Relaxed surfaces of Mn2Cu2Sn3 (Pnma)

Miller indices refer to the conventional cell with roughly a = 7.4 Å, b = 5.4 Å, c = 12.7 Å. A slab's termination, or an adsorbate's site, needn't be the most stable one. Unless it was free, the lattice is the bulk crystal's, which may come from another functional.

A (001) slab (8 Cu, 8 Mn and 12 Sn atoms, net moment 9.8 μB), relaxed in RPBE:
28
Lattice="5.3539 0 0 0 7.5428 0 0 0 25.0619" pbc="T T F"
Sn 4.015 5.02 7.047
Mn 1.338 4.865 7.261
Sn 1.338 2.13 7.399
Cu 0.064 7.267 7.444
Cu 2.612 7.267 7.444
Sn 4.015 1.35 9.034
Mn 2.681 3.806 9.236
Mn 5.349 3.806 9.236
Sn 1.338 6.242 9.703
Sn 4.015 5.312 11.137
Sn 1.338 2.661 11.362
Mn 4.015 2.607 11.451
Cu 2.705 0.222 11.552
Cu 5.326 0.222 11.552
Cu 2.705 3.994 13.51
Cu 5.326 3.994 13.51
Mn 4.015 6.379 13.611
Sn 1.338 6.433 13.7
Sn 4.015 1.541 13.925
Sn 1.338 2.47 15.359
Mn 2.681 0.035 15.826
Mn 5.349 0.035 15.826
Sn 4.015 5.121 16.027
Cu 0.064 3.495 17.618
Cu 2.612 3.495 17.618
Sn 1.338 5.901 17.663
Mn 1.338 1.094 17.801
Sn 4.015 1.248 18.014

A (001) slab with H added as an adsorbate (16 Cu, 1 H, 16 Mn and 24 Sn atoms, net moment 19.8 μB), relaxed in RPBE with the first 28 atoms held:
57
Lattice="5.3539 7.5428 0 -5.3539 7.5428 0 0 0 25.0619" pbc="T T F"
Sn -1.338 5.02 5.797
Sn -1.338 12.562 5.797
Mn 1.338 4.865 6.011
Mn 1.338 12.408 6.011
Sn 1.338 2.13 6.149
Sn 1.338 9.673 6.149
Cu -2.741 7.267 6.194
Cu 0.064 7.267 6.194
Cu 2.612 7.267 6.194
Cu 0.064 14.809 6.194
Sn -1.338 8.893 7.784
Sn 4.015 8.893 7.784
Mn -2.673 3.806 7.986
Mn -0.004 3.806 7.986
Mn 2.681 3.806 7.986
Mn -0.004 11.349 7.986
Sn -4.015 6.242 8.453
Sn 1.338 6.242 8.453
Sn -1.338 5.312 9.887
Sn -1.338 12.855 9.887
Sn 1.338 2.661 10.112
Sn 1.338 10.204 10.112
Mn -1.338 2.607 10.201
Mn -1.338 10.15 10.201
Cu -0.028 0.222 10.302
Cu -2.649 7.765 10.302
Cu -0.028 7.765 10.302
Cu 2.705 7.765 10.302
Cu -2.644 3.993 12.258
Cu -0.023 3.985 12.271
Cu 2.7 3.985 12.271
Cu -0.033 11.536 12.258
Sn -4.015 6.427 12.436
Mn -1.335 6.369 12.361
Sn 1.338 6.423 12.435
Mn 4.012 6.368 12.361
Sn -1.35 9.086 12.673
Sn 4.027 9.086 12.673
Sn 1.339 2.458 14.117
Sn 1.339 10.025 14.099
Mn 0 7.584 14.536
Mn 2.677 7.584 14.536
Mn -0.003 0.022 14.554
Mn -2.673 7.565 14.554
Sn -1.315 5.12 14.795
Sn -1.361 12.663 14.795
Sn -4.015 5.938 16.401
Sn 1.339 5.962 16.382
Cu 0.061 11.049 16.375
Cu 2.617 11.049 16.375
Cu 0.054 3.533 16.456
Mn 1.339 8.672 16.528
Cu -2.731 11.076 16.456
Mn -4.015 8.703 16.568
Sn -1.334 8.76 16.711
Sn 4.011 8.76 16.711
H 1.339 2.736 17.41

A (001) slab with S added as an adsorbate (16 Cu, 16 Mn, 1 S and 24 Sn atoms, net moment 19.6 μB), relaxed in RPBE with the first 28 atoms held:
57
Lattice="5.3539 7.5428 0 -5.3539 7.5428 0 0 0 25.0619" pbc="T T F"
Sn -1.338 5.02 5.797
Sn -1.338 12.562 5.797
Mn 1.338 4.865 6.011
Mn 1.338 12.408 6.011
Sn 1.338 2.13 6.149
Sn 1.338 9.673 6.149
Cu -2.741 7.267 6.194
Cu 0.064 7.267 6.194
Cu 2.612 7.267 6.194
Cu 0.064 14.809 6.194
Sn -1.338 8.893 7.784
Sn 4.015 8.893 7.784
Mn -2.673 3.806 7.986
Mn -0.004 3.806 7.986
Mn 2.681 3.806 7.986
Mn -0.004 11.349 7.986
Sn -4.015 6.242 8.453
Sn 1.338 6.242 8.453
Sn -1.338 5.312 9.887
Sn -1.338 12.855 9.887
Sn 1.338 2.661 10.112
Sn 1.338 10.204 10.112
Mn -1.338 2.607 10.201
Mn -1.338 10.15 10.201
Cu -0.028 0.222 10.302
Cu -2.649 7.765 10.302
Cu -0.028 7.765 10.302
Cu 2.705 7.765 10.302
Cu -2.668 3.974 12.283
Cu -0.042 3.985 12.252
Cu 2.719 3.985 12.252
Cu -0.009 11.517 12.283
Sn -4.015 6.413 12.407
Mn -1.339 6.364 12.372
Sn 1.338 6.412 12.428
Mn 4.016 6.364 12.372
Sn -1.293 9.085 12.669
Sn 3.97 9.085 12.669
Sn 1.338 2.473 14.072
Sn 1.338 10.006 14.23
Mn 0.001 0.038 14.489
Mn -0.003 7.535 14.538
Mn 2.68 7.535 14.538
Mn -2.678 7.581 14.489
Sn -1.376 5.092 14.787
Sn -1.301 12.634 14.787
Sn -4.015 5.99 16.343
Cu 0.065 3.489 16.374
Sn 1.338 5.921 16.382
Cu -2.742 11.032 16.374
Mn -4.015 8.674 16.498
Sn -1.353 8.719 16.649
Sn 4.03 8.719 16.649
Cu -0.011 11.159 16.577
Cu 2.688 11.159 16.577
Mn 1.338 8.695 16.73
S 1.338 10.336 18.268

A (001) slab with S added as an adsorbate (16 Cu, 16 Mn, 1 S and 24 Sn atoms, net moment 20 μB), relaxed in RPBE with the first 28 atoms held:
57
Lattice="5.3539 7.5428 0 -5.3539 7.5428 0 0 0 25.0619" pbc="T T F"
Sn -1.338 5.02 5.797
Sn -1.338 12.562 5.797
Mn 1.338 4.865 6.011
Mn 1.338 12.408 6.011
Sn 1.338 2.13 6.149
Sn 1.338 9.673 6.149
Cu -2.741 7.267 6.194
Cu 0.064 7.267 6.194
Cu 2.612 7.267 6.194
Cu 0.064 14.809 6.194
Sn -1.338 8.893 7.784
Sn 4.015 8.893 7.784
Mn -2.673 3.806 7.986
Mn -0.004 3.806 7.986
Mn 2.681 3.806 7.986
Mn -0.004 11.349 7.986
Sn -4.015 6.242 8.453
Sn 1.338 6.242 8.453
Sn -1.338 5.312 9.887
Sn -1.338 12.855 9.887
Sn 1.338 2.661 10.112
Sn 1.338 10.204 10.112
Mn -1.338 2.607 10.201
Mn -1.338 10.15 10.201
Cu -0.028 0.222 10.302
Cu -2.649 7.765 10.302
Cu -0.028 7.765 10.302
Cu 2.705 7.765 10.302
Cu -2.654 3.99 12.26
Cu -0.021 3.976 12.264
Cu 2.703 3.97 12.272
Cu -0.023 11.529 12.279
Sn -4.018 6.433 12.417
Mn -1.345 6.372 12.371
Sn 1.334 6.423 12.427
Mn 4.01 6.366 12.362
Sn -1.338 9.078 12.683
Sn 4.019 9.074 12.66
Sn 1.356 2.438 14.127
Sn 1.35 9.987 14.108
Mn -0.011 0.021 14.549
Mn -2.672 7.519 14.594
Mn 2.676 7.54 14.557
Mn 0.002 7.554 14.567
Sn -1.246 5.061 14.737
Sn -1.389 12.628 14.757
Sn -4.08 5.821 16.326
Cu 0.042 3.448 16.385
Sn 1.333 5.873 16.446
Cu -2.74 11.032 16.378
Cu 0.053 10.984 16.353
Cu 2.63 11.029 16.383
Mn 1.311 8.6 16.546
Mn -4.01 8.695 16.613
Sn 3.982 8.726 16.745
Sn -1.342 8.765 16.742
S -4.923 7.44 18.268

A (001) slab (16 Cu, 16 Mn and 24 Sn atoms, net moment 19.8 μB), relaxed in RPBE with the first 28 atoms held:
56
Lattice="5.3539 7.5428 0 -5.3539 7.5428 0 0 0 25.0619" pbc="T T F"
Sn -1.338 5.02 5.797
Sn -1.338 12.562 5.797
Mn 1.338 4.865 6.011
Mn 1.338 12.408 6.011
Sn 1.338 2.13 6.149
Sn 1.338 9.673 6.149
Cu -2.741 7.267 6.194
Cu 0.064 7.267 6.194
Cu 2.612 7.267 6.194
Cu 0.064 14.809 6.194
Sn -1.338 8.893 7.784
Sn 4.015 8.893 7.784
Mn -2.673 3.806 7.986
Mn -0.004 3.806 7.986
Mn 2.681 3.806 7.986
Mn -0.004 11.349 7.986
Sn -4.015 6.242 8.453
Sn 1.338 6.242 8.453
Sn -1.338 5.312 9.887
Sn -1.338 12.855 9.887
Sn 1.338 2.661 10.112
Sn 1.338 10.204 10.112
Mn -1.338 2.607 10.201
Mn -1.338 10.15 10.201
Cu -0.028 0.222 10.302
Cu -2.649 7.765 10.302
Cu -0.028 7.765 10.302
Cu 2.705 7.765 10.302
Cu -2.649 3.995 12.258
Cu -0.028 3.994 12.258
Cu 2.705 3.994 12.258
Cu -0.028 11.538 12.258
Sn -4.015 6.435 12.445
Mn -1.339 6.379 12.358
Sn 1.338 6.434 12.447
Mn 4.016 6.379 12.358
Sn -1.337 9.084 12.673
Sn 4.014 9.084 12.673
Sn 1.338 2.471 14.103
Sn 1.338 10.016 14.105
Mn -0.004 0.033 14.574
Mn -2.673 7.576 14.574
Mn -0.004 7.576 14.576
Mn 2.68 7.576 14.576
Sn -1.339 5.117 14.773
Sn -1.338 12.66 14.773
Cu 0.063 3.489 16.36
Sn -4.015 5.894 16.405
Sn 1.338 5.893 16.402
Cu -2.74 11.032 16.36
Cu 0.062 11.032 16.362
Cu 2.615 11.032 16.362
Mn -4.015 8.632 16.55
Mn 1.338 8.633 16.552
Sn -1.339 8.784 16.764
Sn 4.016 8.784 16.764
